Relaxed structures: Fm-3m Pt(111) on Pnma ScAlO3(100)

10 cells of Pt(111) on 2 of ScAlO3(100), with [1-21] along [001]; the film is strained by +3.2% and +2.2% in the plane and −3.3% along its normal. The learned potential PET-MAD placed the film on the substrate, for up to three pairs of terminations. DFT then relaxed up to 6 Å on each side of the interface, with the rest of the substrate held and the rest of the film rigid, and the same atoms of each slab alone.

The interface (Al28O84Pt60Sc28), relaxed in r2SCAN+rVV10:
200
Lattice="4.9255 0 0 0 14.3663 0 0 0 44.8" pbc="T T F"
O 3.264 0.16 7.262
O 3.263 3.433 7.261
O 3.264 7.343 7.262
O 3.263 10.616 7.261
O 0.538 1.796 7.793
O 0.538 8.979 7.793
Sc 2.614 5.389 7.861
Sc 2.614 12.572 7.861
Al 4.822 0.117 8.213
Al 4.822 3.475 8.212
O 4.576 5.387 8.185
Al 4.822 7.3 8.213
Al 4.822 10.658 8.212
O 4.576 12.57 8.185
Sc 2.485 1.797 8.264
Sc 2.485 8.98 8.264
O 1.48 4.022 9.098
O 1.48 6.753 9.099
O 1.48 11.205 9.098
O 1.48 13.936 9.099
O 4.004 0.423 9.781
O 4.003 3.168 9.78
O 4.004 7.606 9.781
O 4.003 10.351 9.78
Sc 0.152 5.387 10.348
Sc 0.152 12.57 10.348
O 1.853 1.795 10.446
O 1.853 8.978 10.446
Al 2.45 0.029 10.701
Al 2.449 3.563 10.701
Al 2.45 7.212 10.701
Al 2.449 10.746 10.701
O 3.044 5.386 10.875
O 3.044 12.57 10.875
Sc 4.826 1.796 11.109
Sc 4.826 8.979 11.109
O 0.958 4.037 11.744
O 0.96 6.739 11.745
O 0.958 11.22 11.744
O 0.96 13.922 11.745
O 3.404 0.435 12.31
O 3.404 3.157 12.31
O 3.404 7.618 12.31
O 3.404 10.34 12.31
Sc 2.359 5.387 12.962
Sc 2.359 12.57 12.962
O 0.585 1.796 13.103
O 0.585 8.979 13.103
Al 0 0 13.328
Al 0 3.592 13.328
Al 0 7.183 13.328
Al 0 10.775 13.328
O 4.34 5.387 13.553
O 4.34 12.57 13.553
Sc 2.567 1.796 13.693
Sc 2.567 8.979 13.693
O 1.522 4.026 14.345
O 1.522 6.749 14.345
O 1.522 11.209 14.345
O 1.522 13.932 14.345
O 3.984 0.435 14.921
O 3.984 3.157 14.921
O 3.984 7.618 14.921
O 3.984 10.34 14.921
Sc 0.104 5.387 15.574
Sc 0.104 12.57 15.574
O 1.878 1.796 15.714
O 1.878 8.979 15.714
Al 2.463 0 15.939
Al 2.463 3.592 15.939
Al 2.463 7.183 15.939
Al 2.463 10.775 15.939
O 3.048 5.387 16.164
O 3.048 12.57 16.164
Sc 4.822 1.796 16.304
Sc 4.822 8.979 16.304
O 0.941 4.026 16.957
O 0.941 6.749 16.957
O 0.941 11.209 16.957
O 0.941 13.932 16.957
O 3.404 0.435 17.533
O 3.404 3.157 17.533
O 3.404 7.618 17.533
O 3.404 10.34 17.533
Sc 2.359 5.387 18.186
Sc 2.359 12.57 18.186
O 0.585 1.796 18.326
O 0.585 8.979 18.326
Al 0 0 18.551
Al 0 3.592 18.551
Al 0 7.183 18.551
Al 0 10.775 18.551
O 4.34 5.387 18.776
O 4.34 12.57 18.776
Sc 2.567 1.796 18.916
Sc 2.567 8.979 18.916
O 1.522 4.026 19.569
O 1.522 6.749 19.569
O 1.522 11.209 19.569
O 1.522 13.932 19.569
O 3.97 7.625 20.131
O 3.97 10.332 20.131
O 3.986 0.44 20.165
O 3.986 3.151 20.165
Sc 0.107 5.352 20.775
Sc 0.107 12.606 20.775
O 1.874 8.979 20.949
O 1.887 1.796 20.972
Al 2.47 0.004 21.193
Al 2.47 3.587 21.193
Al 2.464 7.172 21.151
Al 2.464 10.786 21.151
O 3.064 5.381 21.401
O 3.064 12.577 21.401
Sc 4.8 8.979 21.491
Sc 4.822 1.796 21.593
O 0.929 6.737 22.112
O 0.929 11.221 22.112
O 0.923 4.014 22.159
O 0.923 13.943 22.159
O 3.428 0.427 22.831
O 3.428 3.165 22.831
O 3.405 7.615 22.76
O 3.405 10.343 22.76
Sc 2.419 5.432 23.439
Sc 2.419 12.526 23.439
O 0.439 8.979 23.53
O 0.521 1.796 23.634
Al 0.034 7.138 23.652
Al 0.034 10.82 23.652
Al 0.033 3.679 23.791
Al 0.033 14.278 23.791
O 4.341 5.453 24.057
Sc 2.42 8.979 24.124
O 4.341 12.505 24.057
Sc 2.476 1.796 24.216
O 1.636 3.971 24.611
O 1.609 7.019 24.562
O 1.609 10.939 24.562
O 1.636 13.987 24.611
Pt 3.983 8.979 26.45
Pt 4.073 0.439 26.522
Pt 4.073 3.153 26.522
Pt 1.608 4.502 26.609
Pt 4.068 6.014 26.577
Pt 1.563 7.452 26.566
Pt 1.563 10.505 26.566
Pt 4.067 11.944 26.578
Pt 1.608 13.455 26.609
Pt 1.612 1.796 26.76
Pt 2.315 8.978 28.709
Pt 4.9 4.65 28.817
Pt 2.392 6.074 28.781
Pt 4.805 7.534 28.751
Pt 4.805 10.421 28.751
Pt 2.393 11.882 28.781
Pt 4.9 13.306 28.817
Pt 2.462 0.346 28.908
Pt 4.863 1.795 28.892
Pt 2.462 3.244 28.908
Pt 0.718 8.977 30.928
Pt 0.76 0.329 31.024
Pt 3.22 1.794 31.047
Pt 0.76 3.259 31.024
Pt 3.248 4.724 31.007
Pt 0.771 6.141 30.982
Pt 3.193 7.57 30.962
Pt 3.193 10.384 30.962
Pt 0.77 11.814 30.982
Pt 3.248 13.23 31.007
Pt 4.036 0.357 33.156
Pt 1.573 1.794 33.156
Pt 4.036 3.231 33.156
Pt 1.573 4.667 33.156
Pt 4.036 6.104 33.156
Pt 1.573 7.54 33.156
Pt 4.036 8.977 33.156
Pt 1.573 10.414 33.156
Pt 4.036 11.85 33.156
Pt 1.573 13.287 33.156
Pt 2.386 0.359 35.329
Pt 4.849 1.796 35.329
Pt 2.386 3.233 35.329
Pt 4.849 4.669 35.329
Pt 2.386 6.106 35.329
Pt 4.849 7.543 35.329
Pt 2.386 8.979 35.329
Pt 4.849 10.416 35.329
Pt 2.386 11.853 35.329
Pt 4.849 13.289 35.329
Pt 0.739 0.363 37.539
Pt 3.201 1.799 37.539
Pt 0.739 3.236 37.539
Pt 3.201 4.672 37.539
Pt 0.739 6.109 37.539
Pt 3.201 7.546 37.539
Pt 0.739 8.982 37.539
Pt 3.201 10.419 37.539
Pt 0.739 11.856 37.539
Pt 3.201 13.292 37.539

The strained slab of Fm-3m Pt(111) alone (Pt60), relaxed in r2SCAN+rVV10:
60
Lattice="4.9255 0 0 0 14.3663 0 0 0 24" pbc="T T F"
Pt 4.063 0.357 6.559
Pt 1.6 1.794 6.559
Pt 4.063 3.23 6.559
Pt 1.6 4.667 6.559
Pt 4.063 6.104 6.559
Pt 1.6 7.54 6.559
Pt 4.063 8.977 6.559
Pt 1.6 10.414 6.559
Pt 4.063 11.85 6.559
Pt 1.6 13.287 6.559
Pt 2.41 0.355 8.766
Pt 4.873 1.792 8.766
Pt 2.41 3.228 8.766
Pt 4.873 4.665 8.766
Pt 2.41 6.102 8.766
Pt 4.873 7.538 8.766
Pt 2.41 8.975 8.766
Pt 4.873 10.412 8.766
Pt 2.41 11.848 8.766
Pt 4.873 13.285 8.766
Pt 0.757 0.354 10.928
Pt 3.22 1.79 10.928
Pt 0.757 3.227 10.928
Pt 3.22 4.664 10.928
Pt 0.757 6.1 10.928
Pt 3.22 7.537 10.928
Pt 0.757 8.974 10.928
Pt 3.22 10.41 10.928
Pt 0.757 11.847 10.928
Pt 3.22 13.284 10.928
Pt 4.036 0.354 13.088
Pt 1.573 1.79 13.088
Pt 4.036 3.227 13.088
Pt 1.573 4.663 13.088
Pt 4.036 6.1 13.088
Pt 1.573 7.537 13.088
Pt 4.036 8.973 13.088
Pt 1.573 10.41 13.088
Pt 4.036 11.847 13.088
Pt 1.573 13.283 13.088
Pt 2.386 0.356 15.26
Pt 4.849 1.792 15.26
Pt 2.386 3.229 15.26
Pt 4.849 4.666 15.26
Pt 2.386 6.102 15.26
Pt 4.849 7.539 15.26
Pt 2.386 8.976 15.26
Pt 4.849 10.412 15.26
Pt 2.386 11.849 15.26
Pt 4.849 13.285 15.26
Pt 0.739 0.359 17.471
Pt 3.201 1.795 17.471
Pt 0.739 3.232 17.471
Pt 3.201 4.669 17.471
Pt 0.739 6.105 17.471
Pt 3.201 7.542 17.471
Pt 0.739 8.979 17.471
Pt 3.201 10.415 17.471
Pt 0.739 11.852 17.471
Pt 3.201 13.288 17.471
